Relaxed structures from a DFT study of one H2O molecule in densified amorphous SiO2

They can include metastable forms, forms that only their symmetry keeps from distorting, and reference structures, such as a clean host or a free molecule. Many lattices were held, and may come from another functional. Learned potentials proposed many of the starting structures, and made any amorphous part.

A cell of the film with one added H2O (2 H, 81 O and 40 Si atoms), relaxed in r2SCAN+rVV10:
123
Lattice="11.6234 0.0906 0.259 0.0904 11.5433 0.0613 0.2577 0.0602 11.6599" pbc="T T T"
Si 0.673 8.541 0.177
O 11.241 9.856 0.314
O 5.479 3.914 0.717
O 4.159 6.869 0.793
O 1.078 3.177 1.028
O 9.681 5.778 1.044
O 8.379 1.157 1.195
Si 3.594 0.424 1.317
O 6.88 9.22 1.293
O 0.532 7.56 1.445
O 4.833 1.464 1.476
Si 4.874 3.026 1.933
O 4.07 10.523 1.951
O 2.311 1.045 2.097
O 9.675 3.302 2.237
Si 1.919 2.61 2.295
O 3.339 3.423 2.323
Si 9.306 4.891 2.348
Si 4.184 6.801 2.425
Si 9.135 1.801 2.472
O 7.716 5.031 2.575
O 9.123 9.819 2.565
Si 7.489 9.666 2.723
O 10.319 0.697 2.779
O 2.645 6.413 2.796
Si 1.406 7.464 2.811
O 1.998 8.966 2.898
O 5.282 5.83 3.079
O 4.471 8.266 3.084
Si 3.484 9.549 3.079
O 5.8 3.32 3.232
O 6.919 11.064 3.397
Si 6.446 4.79 3.532
Si 10.041 10.786 3.503
O 1.028 2.72 3.631
O 10.098 5.499 3.612
O 8.101 1.793 3.75
O 7.092 8.512 3.795
O 0.489 6.991 4.019
O 11.329 10.1 4.158
O 3.365 10.444 4.4
Si 7.644 0.402 4.473
Si 10.78 6.365 4.781
O 9.098 11.113 4.783
O 0.85 0.424 5.038
O 6.98 4.941 5.048
Si 0.884 2.035 5.099
O 9.814 7.553 5.306
Si 6.49 8.662 5.284
Si 0.278 10.512 5.338
O 5.525 9.915 5.571
O 4.301 0.835 5.738
Si 4.185 10.788 5.728
O 5.742 7.312 5.759
O 1.219 9.312 5.84
O 7.012 0.509 5.941
O 2.176 2.454 5.954
O 11.123 5.372 6.014
O 11.194 2.712 6.095
O 7.747 8.883 6.272
O 4.549 3.335 6.43
O 3.297 7.862 6.361
O 8.945 3.93 6.533
Si 7.688 4.952 6.508
Si 3.598 2.034 6.557
Si 8.909 7.82 6.618
Si 10.55 4.043 6.743
O 10.84 10.792 6.786
Si 2.354 9.033 6.927
O 8.265 6.391 7.016
Si 4.687 7.326 6.99
O 3.293 10.359 7.022
O 4.341 5.831 7.416
Si 7.145 0.178 7.529
Si 4.979 4.378 7.59
O 6.579 4.525 7.587
O 9.722 8.572 7.794
Si 9.989 10.174 7.999
O 3.383 1.567 8.107
O 8.641 11.071 8.056
O 6.91 1.661 8.158
O 5.261 8.24 8.204
O 6.069 10.756 8.193
O 10.906 4.163 8.327
O 1.77 8.57 8.352
O 0.948 6.04 8.628
O 4.34 3.804 8.952
Si 5.513 9.554 9.142
Si 1.675 7.3 9.346
Si 3.837 2.348 9.449
O 10.838 10.261 9.355
Si 11.408 5.165 9.504
Si 6.677 1.987 9.727
O 4.07 9.983 9.751
O 3.161 7.033 9.954
O 5.136 1.637 10.115
H 9.331 3.313 10.093
O 6.936 3.534 10.059
O 10.112 5.948 10.089
O 1.476 11.065 10.055
O 6.603 9.215 10.319
O 0.506 4.199 10.417
O 7.741 1.078 10.471
O 2.621 2.6 10.471
O 5.325 5.655 10.452
O 0.674 7.655 10.555
Si 2.877 10.498 10.711
Si 11.512 10.907 10.663
O 10.504 0.66 10.99
O 9.507 3.197 11.038
H 10.469 3.104 11.11
Si 6.446 4.671 11.088
Si 3.932 6.165 11.093
Si 1.833 3.788 11.247
O 8.754 7.89 11.306
Si 8.914 0.54 11.415
O 7.734 5.555 11.383
Si 9.152 6.311 11.356
O 8.744 10.484 11.377
O 3.408 0.194 11.463
O 2.86 5.01 11.48
Si 7.789 9.191 11.45
O 2.422 9.264 11.687

A cell of the film with one added H2O (2 H, 81 O and 40 Si atoms), relaxed in r2SCAN+rVV10:
123
Lattice="11.6234 0.0906 0.259 0.0904 11.5433 0.0613 0.2577 0.0602 11.6599" pbc="T T T"
Si 0.653 8.557 0.165
O 5.478 3.92 0.69
O 4.14 6.909 0.782
O 8.384 1.242 1.133
O 1.082 3.224 1.087
O 9.686 5.8 1.059
Si 3.613 0.434 1.293
O 6.87 9.184 1.28
O 4.853 1.47 1.47
O 0.495 7.603 1.453
Si 4.893 3.034 1.918
O 4.074 10.535 1.946
O 2.322 1.057 2.051
O 9.64 3.33 2.231
Si 1.948 2.617 2.317
O 3.366 3.434 2.325
Si 9.301 4.925 2.369
Si 4.177 6.831 2.409
Si 9.124 1.817 2.457
O 9.101 9.813 2.536
O 7.715 5.095 2.593
O 10.29 0.689 2.741
Si 7.471 9.644 2.713
O 2.624 6.448 2.775
Si 1.378 7.508 2.807
O 1.991 8.997 2.896
O 5.26 5.844 3.062
O 4.455 8.285 3.09
Si 3.478 9.578 3.081
O 5.828 3.34 3.206
O 6.903 11.048 3.377
Si 6.436 4.818 3.531
Si 10.022 10.778 3.474
O 10.109 5.515 3.629
O 8.08 1.779 3.722
O 1.12 2.697 3.688
O 7.08 8.495 3.792
O 0.491 7.005 4.03
O 11.301 10.069 4.126
H 2.512 5.333 4.304
O 3.358 10.475 4.4
Si 7.629 0.39 4.452
Si 10.778 6.38 4.806
O 9.084 11.103 4.757
O 0.783 0.402 4.991
O 6.963 4.949 5.049
Si 0.893 2.008 5.14
O 2.542 4.96 5.198
O 9.817 7.573 5.33
Si 6.471 8.636 5.281
Si 0.248 10.485 5.309
O 5.505 9.887 5.562
O 5.708 7.29 5.748
Si 4.174 10.767 5.747
O 4.314 0.799 5.821
H 2.274 5.692 5.77
O 1.208 9.293 5.81
O 7.001 0.497 5.92
O 11.098 5.397 6.047
O 2.117 2.268 6.136
O 11.18 2.725 6.058
O 7.723 8.865 6.27
O 3.254 7.806 6.376
O 4.52 3.271 6.505
O 8.937 3.931 6.523
Si 7.675 4.944 6.508
Si 8.891 7.815 6.635
Si 3.588 1.966 6.671
Si 10.543 4.038 6.745
O 10.812 10.743 6.761
Si 2.317 9 6.92
O 8.247 6.385 7.02
Si 4.666 7.293 6.991
O 3.273 10.308 7.025
Si 7.124 0.185 7.513
O 4.332 5.811 7.464
Si 4.961 4.349 7.617
O 6.561 4.509 7.575
O 9.681 8.572 7.828
Si 9.964 10.177 7.996
O 8.621 11.079 8.042
O 6.88 1.67 8.133
O 3.45 1.508 8.236
O 5.252 8.231 8.181
O 6.057 10.752 8.182
O 10.916 4.122 8.321
O 1.707 8.54 8.336
O 0.921 6.005 8.649
O 4.368 3.794 9.012
Si 5.504 9.54 9.12
Si 1.639 7.277 9.347
O 10.824 10.305 9.345
Si 3.908 2.333 9.55
Si 11.401 5.09 9.522
Si 6.76 2.055 9.701
O 4.059 9.952 9.733
O 3.138 7.042 9.942
O 6.99 3.605 10.041
O 1.488 11.076 10.042
O 10.1 5.867 10.118
O 5.251 1.67 10.193
O 6.593 9.197 10.3
O 7.943 1.236 10.371
O 0.522 4.147 10.425
O 5.329 5.702 10.459
O 2.701 2.598 10.586
O 0.651 7.647 10.563
Si 11.525 10.936 10.646
Si 2.884 10.494 10.696
O 10.53 0.684 11.01
Si 6.448 4.707 11.079
Si 3.917 6.186 11.086
Si 1.838 3.786 11.287
O 8.772 7.906 11.276
O 3.459 0.179 11.432
Si 8.944 0.547 11.395
O 7.743 5.565 11.433
Si 9.16 6.324 11.364
Si 7.772 9.185 11.434
O 8.675 10.521 11.362
O 2.849 5.037 11.489
O 2.405 9.274 11.68
O 11.485 9.933 11.947

A cell of the film with one added H2O (2 H, 81 O and 40 Si atoms), relaxed in r2SCAN+rVV10:
123
Lattice="11.6234 0.0906 0.259 0.0904 11.5433 0.0613 0.2577 0.0602 11.6599" pbc="T T T"
Si 0.689 8.525 0.155
O 5.517 3.886 0.68
O 4.162 6.87 0.781
O 9.718 5.772 1.046
O 8.419 1.214 1.124
O 1.116 3.184 1.075
Si 3.648 0.399 1.285
O 6.904 9.159 1.269
O 0.535 7.565 1.44
O 4.889 1.435 1.461
Si 4.929 3.001 1.906
O 4.109 10.499 1.937
O 2.358 1.023 2.046
O 9.676 3.302 2.222
Si 1.984 2.583 2.307
O 3.401 3.401 2.309
Si 9.16 1.789 2.447
Si 9.332 4.897 2.357
Si 4.205 6.794 2.409
O 9.134 9.786 2.524
O 7.744 5.061 2.575
O 10.326 0.662 2.732
Si 7.504 9.618 2.701
O 2.655 6.411 2.786
Si 1.41 7.473 2.8
O 2.024 8.962 2.885
O 5.29 5.808 3.058
O 4.486 8.249 3.085
Si 3.51 9.544 3.072
O 5.862 3.304 3.196
O 6.937 11.022 3.367
Si 6.471 4.783 3.519
Si 10.056 10.75 3.463
O 10.13 5.491 3.62
O 8.117 1.752 3.713
O 1.164 2.672 3.682
O 7.114 8.468 3.781
O 0.513 6.979 4.019
O 11.333 10.037 4.115
Si 7.663 0.363 4.442
H 2.512 5.312 4.362
O 3.387 10.443 4.389
O 9.118 11.074 4.747
Si 10.801 6.357 4.797
O 0.808 0.374 4.977
O 7.002 4.917 5.035
Si 0.924 1.98 5.131
O 2.501 4.945 5.26
O 9.842 7.554 5.319
Si 6.502 8.608 5.269
Si 0.279 10.455 5.298
O 5.536 9.859 5.548
O 5.739 7.261 5.736
Si 4.205 10.738 5.734
O 4.346 0.77 5.807
H 2.31 5.707 5.824
O 1.241 9.264 5.798
O 7.034 0.469 5.91
O 11.211 2.701 6.042
O 11.11 5.376 6.041
O 2.145 2.228 6.133
O 7.749 8.837 6.264
O 3.286 7.776 6.366
O 4.544 3.245 6.489
O 8.966 3.896 6.521
Si 7.707 4.911 6.498
Si 8.918 7.787 6.627
Si 3.62 1.934 6.661
Si 10.573 4.011 6.735
O 10.844 10.709 6.752
Si 2.349 8.971 6.91
O 8.277 6.354 7.007
Si 4.7 7.266 6.981
O 3.307 10.279 7.014
Si 7.157 0.158 7.503
O 4.365 5.785 7.457
Si 4.988 4.321 7.603
O 6.588 4.478 7.56
O 9.707 8.542 7.822
Si 9.996 10.146 7.989
O 8.654 11.052 8.033
O 6.913 1.642 8.123
O 3.492 1.474 8.225
O 5.286 8.205 8.169
O 6.09 10.725 8.172
O 10.951 4.09 8.31
O 1.741 8.509 8.326
O 0.955 5.974 8.641
O 4.398 3.764 8.999
Si 5.538 9.513 9.109
Si 1.671 7.247 9.338
O 10.856 10.274 9.337
Si 3.944 2.303 9.539
Si 11.433 5.059 9.511
Si 6.796 2.03 9.69
O 4.092 9.923 9.722
O 3.169 7.012 9.937
O 7.022 3.581 10.027
O 1.522 11.045 10.033
O 10.132 5.837 10.106
O 5.288 1.644 10.185
O 6.627 9.168 10.289
O 7.982 1.216 10.36
O 0.552 4.114 10.416
O 5.358 5.673 10.454
O 2.733 2.565 10.571
O 0.681 7.619 10.552
Si 11.559 10.905 10.638
Si 2.917 10.464 10.687
O 10.566 0.654 11.002
Si 6.48 4.679 11.069
Si 3.945 6.152 11.08
Si 1.868 3.75 11.276
O 8.807 7.88 11.265
O 8.707 10.495 11.348
O 3.493 0.147 11.424
Si 8.979 0.521 11.385
O 7.774 5.542 11.42
Si 9.193 6.297 11.352
Si 7.806 9.159 11.423
O 2.877 5.002 11.479
O 2.44 9.243 11.67
O 11.521 9.902 11.94

A cell of the film with one added H2O (2 H, 81 O and 40 Si atoms), relaxed in r2SCAN+rVV10:
123
Lattice="11.6234 0.0906 0.259 0.0904 11.5433 0.0613 0.2577 0.0602 11.6599" pbc="T T T"
Si 0.664 8.61 0.21
O 5.505 4.048 0.666
O 4.152 7.033 0.778
O 9.72 5.824 1.015
O 8.358 1.281 1.143
Si 3.547 0.61 1.234
O 0.999 3.474 1.178
O 4.805 1.631 1.335
O 6.859 9.2 1.29
O 0.53 7.725 1.543
O 2.234 1.268 1.915
Si 4.855 3.169 1.871
O 3.979 10.751 1.999
O 3.337 3.677 2.165
Si 1.952 2.817 2.33
O 9.6 3.371 2.251
Si 9.332 4.983 2.346
Si 4.202 6.99 2.41
Si 9.085 1.858 2.47
O 9.064 9.857 2.542
O 7.753 5.222 2.565
Si 7.439 9.665 2.729
O 10.252 0.733 2.765
O 2.681 6.602 2.833
Si 1.421 7.622 2.897
O 2.004 9.131 3.043
O 5.316 6.026 3.054
O 4.487 8.471 3.056
Si 3.486 9.745 3.135
O 5.817 3.498 3.152
O 6.857 11.063 3.402
Si 6.463 4.959 3.485
Si 9.987 10.815 3.482
O 10.17 5.567 3.587
O 8.027 1.804 3.727
O 1.189 2.834 3.754
O 7.068 8.522 3.822
O 3.918 1.859 3.916
H 3.853 0.901 4.047
O 0.519 7.068 4.089
O 11.253 10.086 4.131
H 4.681 2.173 4.421
Si 7.599 0.411 4.462
O 3.468 10.657 4.478
Si 10.813 6.399 4.804
O 9.054 11.132 4.774
O 0.772 0.432 4.902
O 6.993 5.024 5.013
Si 0.883 2.03 5.132
O 9.808 7.547 5.349
Si 6.468 8.637 5.317
Si 0.236 10.524 5.29
O 5.499 9.872 5.666
O 5.688 7.295 5.767
O 1.207 9.338 5.78
O 6.962 0.528 5.926
Si 4.189 10.753 5.924
O 11.149 2.719 6.041
O 11.135 5.375 6.013
O 4.343 0.75 6.208
O 2.042 2.225 6.227
O 7.729 8.866 6.289
O 3.229 7.822 6.387
O 8.928 3.967 6.514
Si 7.662 4.978 6.493
O 4.374 3.29 6.573
Si 10.537 4.046 6.732
Si 8.898 7.82 6.655
O 10.834 10.804 6.771
Si 3.484 1.96 6.852
Si 2.25 8.976 6.931
Si 4.638 7.314 7.007
O 8.232 6.402 7.064
O 3.212 10.268 7.116
Si 7.102 0.218 7.525
O 6.515 4.5 7.507
O 4.296 5.827 7.459
Si 4.92 4.371 7.648
O 9.701 8.61 7.817
Si 9.962 10.22 7.988
O 8.611 11.114 8.016
O 6.864 1.705 8.139
O 5.245 8.25 8.188
O 6.057 10.771 8.218
O 10.92 4.144 8.306
O 1.588 8.539 8.324
O 3.287 1.612 8.428
O 0.941 6.015 8.688
O 4.367 3.852 9.07
Si 5.499 9.549 9.143
Si 1.622 7.308 9.376
O 10.789 10.35 9.355
Si 11.402 5.105 9.519
Si 6.768 2.135 9.7
Si 3.893 2.424 9.689
O 4.057 9.967 9.757
O 3.157 7.168 9.911
O 6.976 3.699 10.001
O 1.47 11.087 10.032
O 10.106 5.915 10.085
O 5.272 1.736 10.213
O 6.589 9.193 10.315
O 7.981 1.349 10.361
O 0.508 4.155 10.427
O 5.315 5.81 10.444
O 0.677 7.659 10.633
Si 2.875 10.538 10.695
Si 11.509 10.965 10.654
O 2.765 2.747 10.794
O 10.524 0.715 11.033
Si 6.446 4.811 11.042
Si 3.913 6.317 11.083
Si 9.184 6.385 11.339
O 8.816 7.977 11.286
O 3.445 0.252 11.383
Si 8.931 0.606 11.398
Si 1.807 3.94 11.367
O 7.749 5.664 11.383
Si 7.772 9.222 11.445
O 8.619 10.591 11.357
O 2.773 5.235 11.472
O 2.405 9.35 11.722
O 11.471 9.961 11.952

A cell of the film with one added H2O (2 H, 81 O and 40 Si atoms), relaxed in r2SCAN+rVV10:
123
Lattice="11.6575 -0.2439 0.1905 -0.2482 11.7845 -0.1265 0.1936 -0.1264 11.6049" pbc="T T T"
H 1.04 2.089 0.023
O 0.323 2.742 0.142
O 1.225 5.701 0.241
O 7.474 7.886 0.232
O 2.88 10.004 0.196
Si 7.053 6.307 0.294
Si 1.623 10.989 0.323
O 4.409 2.807 0.392
Si 10.758 9.168 0.441
O 5.339 9.326 0.605
O 3.475 7.541 0.691
O 5.673 0.594 0.777
O 8.084 5.244 0.925
Si 4.171 6.112 0.938
Si 9.648 4.895 1.032
O -0.128 8.181 0.969
Si 3.837 9.057 1.083
O 9.999 3.356 1.346
O 5.748 6.252 1.273
Si 5.023 1.867 1.556
O 9.854 9.891 1.575
Si 1.573 5.392 1.809
O 1.423 11.194 1.89
O 3.194 5.374 2.01
Si 11.359 2.747 2.131
O 0.015 1.382 2.154
O 1.032 3.935 2.173
O 10.16 5.901 2.195
O 6.188 2.614 2.393
Si 11.184 7.104 2.51
O 3.846 1.476 2.61
O 0.901 6.576 2.728
O 3.695 9.267 2.691
Si 0.754 0.262 3.034
Si 9.995 9.754 3.202
O 10.479 8.21 3.495
O 10.715 3.008 3.624
Si 6.518 3.345 3.803
O 11.117 10.777 3.78
O 8.107 3.613 3.914
O 5.644 4.7 3.856
O 8.599 10.238 3.869
O 4.513 7.138 3.997
Si 3.274 1.416 4.142
Si 3.653 8.511 4.125
O 1.774 0.816 4.155
O 8.977 1.153 4.323
Si 9.379 2.729 4.417
O 2.089 8.212 4.514
O 3.186 2.86 4.846
Si 4.985 5.819 4.818
Si 8.207 11.528 4.791
O 4.295 0.532 5.045
O 6.844 -0.152 5.056
O 6.131 2.405 5.075
O 4.346 9.411 5.298
O 0.974 4.142 5.432
O 3.626 5.251 5.515
Si 5.767 0.924 5.614
Si 2.575 4.028 5.769
O 6.186 6.258 5.827
O 9.839 3.2 5.896
Si 1.251 8.07 5.892
O 11.338 7.374 6.042
O 8.88 6.187 6.199
O 8.91 11.298 6.218
Si 11.276 3.636 6.518
O 1.5 9.508 6.631
Si 4.814 9.349 6.843
Si 7.393 6.191 6.893
Si 10.311 6.448 6.937
O 1.954 6.956 6.855
O 6.404 9.586 7.059
O 5.79 0.931 7.242
O 11.01 5.038 7.264
O 2.6 3.74 7.37
O 4.407 7.877 7.419
O 11.56 2.434 7.551
O 7.102 4.899 7.83
O 4.223 10.558 7.758
Si 9.102 11.375 7.799
O 7.47 7.461 7.864
Si 3.033 7.265 8.039
O 10.909 -0.059 8.273
Si 7.28 8.981 8.29
Si 1.444 9.612 8.255
O 9.997 7.092 8.401
O 8.587 9.957 8.423
Si 5.12 0.146 8.493
O 8.532 0.881 8.519
Si 11.455 1.4 8.752
Si 2.482 4.413 8.829
O 3.248 5.865 8.798
O 11.571 9.068 8.796
O 1.808 11.029 8.829
O 2.434 8.497 8.911
O 3.9 1.022 9.097
O 1.252 1.626 9.231
Si 7.096 4.399 9.361
O 0.978 4.624 9.403
O 8.388 3.432 9.518
Si 10.878 7.828 9.523
Si 2.44 0.627 9.625
O 6.133 -0.081 9.747
O 5.81 3.471 9.727
O 6.522 8.885 9.721
Si 8.797 1.9 9.766
O 3.184 3.398 9.872
O 0.376 7.086 9.881
O 10.43 1.895 9.95
O 7.077 5.673 10.362
Si 0.435 5.626 10.562
Si 4.532 3.636 10.709
O 10.087 8.461 10.799
O 7.988 1.326 11.041
Si 6.907 0.119 11.18
O 10.568 5.079 11.211
O 4.394 5.162 11.173
O 2.396 0.472 11.256
H 11.467 2.209 11.268
Si 6.85 9.067 11.302
O 0.439 10.287 11.289
O 7.506 10.555 11.412

A cell of the film with one added H2O (2 H, 81 O and 40 Si atoms), relaxed in r2SCAN+rVV10:
123
Lattice="11.6575 -0.2439 0.1905 -0.2482 11.7845 -0.1265 0.1936 -0.1264 11.6049" pbc="T T T"
O 1.252 5.706 0.178
O 7.482 7.865 0.214
O 2.836 9.872 0.229
Si 7.102 6.28 0.335
Si 1.654 10.948 0.281
O 4.483 2.817 0.377
Si 10.758 9.161 0.403
O 5.338 9.28 0.612
O 5.642 0.554 0.813
O 3.504 7.474 0.78
O 8.141 5.19 0.932
O -0.13 8.154 0.907
Si 9.716 4.903 1.006
Si 4.224 6.053 0.958
Si 3.847 9.005 1.115
O 10.178 3.36 1.271
O 5.795 6.188 1.314
O 9.842 9.858 1.544
Si 5.045 1.87 1.557
Si 1.605 5.384 1.735
O 1.433 11.249 1.833
O 0.024 1.483 2.031
O 1.016 3.916 2.049
O 3.214 5.273 1.976
O 10.224 5.876 2.205
Si 11.311 2.812 2.309
O 6.232 2.601 2.395
Si 11.237 7.112 2.478
O 3.858 1.541 2.616
O 0.96 6.566 2.668
O 3.719 9.262 2.718
Si 0.749 0.33 2.933
O 7.857 7.39 3.109
Si 10.009 9.756 3.169
H 6.944 7.596 3.355
O 10.618 8.252 3.478
O 10.668 3.076 3.741
O 11.089 10.872 3.673
Si 6.503 3.321 3.82
H 8.158 6.741 3.763
O 5.615 4.666 3.873
O 8.637 10.237 3.891
O 8.088 3.628 4.006
O 4.551 7.125 3.989
O 1.738 0.903 4.075
Si 3.265 1.436 4.131
Si 3.663 8.49 4.139
O 8.969 1.155 4.346
Si 9.329 2.723 4.538
O 2.109 8.15 4.512
Si 4.965 5.794 4.83
Si 8.215 11.511 4.812
O 3.193 2.852 4.892
O 6.845 -0.183 5.035
O 4.27 0.503 5.013
O 6.111 2.362 5.069
O 4.347 9.387 5.314
O 0.954 4.088 5.494
O 3.588 5.262 5.508
Si 5.747 0.874 5.595
Si 2.566 4.018 5.804
O 6.183 6.236 5.82
Si 1.246 8.051 5.88
O 9.825 3.128 6.015
O 11.337 7.345 6.006
O 8.869 6.187 6.162
O 8.909 11.321 6.249
Si 11.27 3.601 6.618
O 1.481 9.51 6.573
Si 7.391 6.193 6.893
Si 10.302 6.447 6.914
O 1.932 6.962 6.882
Si 4.799 9.341 6.867
O 6.386 9.596 7.072
O 5.783 0.882 7.218
O 10.983 5.04 7.274
O 2.638 3.757 7.402
O 4.394 7.868 7.439
O 11.574 2.453 7.687
O 7.125 4.913 7.84
O 7.472 7.477 7.836
O 4.188 10.548 7.766
Si 9.095 11.397 7.838
Si 3.004 7.297 8.067
Si 1.421 9.669 8.195
O 10.888 -0.022 8.34
Si 7.276 8.99 8.293
O 9.984 7.112 8.364
O 8.582 9.959 8.43
Si 5.079 0.149 8.482
O 8.479 0.867 8.559
O 11.552 9.095 8.738
O 1.743 11.119 8.699
O 3.211 5.905 8.846
Si 11.425 1.423 8.906
Si 2.483 4.43 8.856
O 2.414 8.57 8.885
O 3.858 1.071 9.005
O 1.214 1.66 9.398
Si 7.103 4.4 9.368
O 0.962 4.629 9.38
O 8.376 3.424 9.528
Si 10.876 7.855 9.474
Si 2.429 0.648 9.616
O 5.796 3.48 9.671
O 6.512 8.866 9.716
O 6.054 -0.086 9.765
Si 8.761 1.89 9.808
O 0.388 7.113 9.815
O 3.175 3.425 9.91
O 10.363 1.888 10.044
O 7.101 5.648 10.399
Si 0.44 5.663 10.513
Si 4.554 3.639 10.695
O 10.087 8.468 10.758
O 7.897 1.339 11.062
Si 6.853 0.103 11.187
O 2.567 0.348 11.2
O 10.577 5.147 11.183
O 4.45 5.17 11.16
Si 6.846 9.041 11.298
O 0.446 10.279 11.262
O 7.472 10.544 11.398

A cell of the film with one added H2O (2 H, 81 O and 40 Si atoms), relaxed in r2SCAN+rVV10:
123
Lattice="11.6575 -0.2439 0.1905 -0.2482 11.7845 -0.1265 0.1936 -0.1264 11.6049" pbc="T T T"
O 1.226 5.717 0.202
O 2.888 9.899 0.199
Si 7.085 6.259 0.315
O 7.492 7.848 0.26
Si 1.69 10.96 0.269
O 4.45 2.819 0.364
Si 10.781 9.19 0.397
O 5.364 9.278 0.681
O 5.626 0.565 0.773
O 3.504 7.489 0.779
O -0.117 8.197 0.927
Si 9.711 4.932 1.034
O 8.13 5.201 0.956
Si 4.208 6.061 0.964
Si 3.852 9.017 1.131
H 8.6 1.437 1.278
O 10.175 3.396 1.316
O 5.787 6.177 1.305
H 9.022 -0.026 1.463
Si 5.038 1.879 1.534
O 9.842 9.907 1.517
Si 1.58 5.411 1.763
O 1.48 11.204 1.835
O 0.198 1.496 1.862
O 8.874 0.798 1.952
O 3.191 5.289 1.983
O 0.967 3.968 2.115
O 10.191 5.941 2.214
O 6.234 2.631 2.333
Si 11.324 2.765 2.292
Si 11.226 7.157 2.494
O 3.877 1.551 2.616
O 0.941 6.607 2.686
O 3.695 9.27 2.727
Si 0.799 0.362 2.869
Si 10.022 9.834 3.151
O 10.575 8.31 3.464
O 11.084 10.965 3.616
O 10.701 2.777 3.751
Si 6.536 3.298 3.78
O 8.133 3.543 3.925
O 5.671 4.657 3.884
O 8.631 10.256 3.858
O 1.745 0.93 4.045
O 4.524 7.098 3.956
Si 3.273 1.45 4.128
Si 3.671 8.474 4.138
O 2.111 8.16 4.52
Si 9.345 2.683 4.583
O 8.939 1.147 4.748
Si 5.004 5.802 4.813
O 3.198 2.858 4.902
Si 8.178 11.435 4.894
O 6.557 11.521 4.933
O 4.255 0.494 5.007
O 6.122 2.316 5.004
O 4.377 9.347 5.319
O 0.98 4.154 5.481
O 3.641 5.258 5.524
Si 5.741 0.85 5.575
Si 2.588 4.041 5.804
O 6.199 6.287 5.806
Si 1.255 8.058 5.888
O 9.845 3.356 5.957
O 11.342 7.364 6.017
O 8.889 6.188 6.202
O 8.851 11.028 6.301
Si 11.297 3.676 6.609
O 1.489 9.517 6.583
Si 7.396 6.209 6.884
Si 10.316 6.465 6.94
O 1.947 6.968 6.883
Si 4.807 9.332 6.877
O 6.382 9.603 7.144
O 5.769 0.902 7.2
O 11.053 5.091 7.338
O 2.616 3.773 7.405
O 4.403 7.869 7.474
O 11.536 2.446 7.613
O 4.162 10.56 7.725
O 7.081 4.919 7.812
O 7.466 7.468 7.865
Si 9.082 11.312 7.858
Si 3.006 7.3 8.08
Si 1.427 9.674 8.203
O 10.874 -0.041 8.301
O 9.977 7.141 8.381
Si 7.26 8.966 8.356
Si 5.058 0.153 8.451
O 8.467 0.83 8.49
O 8.562 9.932 8.572
O 11.557 9.108 8.749
O 1.746 11.121 8.714
Si 11.409 1.418 8.84
Si 2.461 4.438 8.861
O 3.193 5.908 8.864
O 2.411 8.572 8.897
O 3.85 1.081 8.992
O 1.195 1.665 9.343
Si 7.076 4.395 9.333
O 0.944 4.629 9.403
O 8.341 3.401 9.458
Si 10.878 7.871 9.486
Si 2.418 0.668 9.606
O 6.037 -0.112 9.732
Si 8.738 1.871 9.723
O 5.769 3.488 9.665
O 0.38 7.122 9.834
O 6.479 8.81 9.772
O 3.15 3.426 9.91
O 10.337 1.879 9.977
O 7.109 5.632 10.383
Si 0.425 5.67 10.529
Si 4.529 3.648 10.691
O 10.093 8.489 10.771
O 7.885 1.32 10.995
Si 6.826 0.088 11.15
O 2.56 0.379 11.193
O 4.431 5.177 11.164
O 10.559 5.159 11.2
Si 6.844 9.024 11.338
O 0.473 10.296 11.256
O 7.461 10.54 11.391
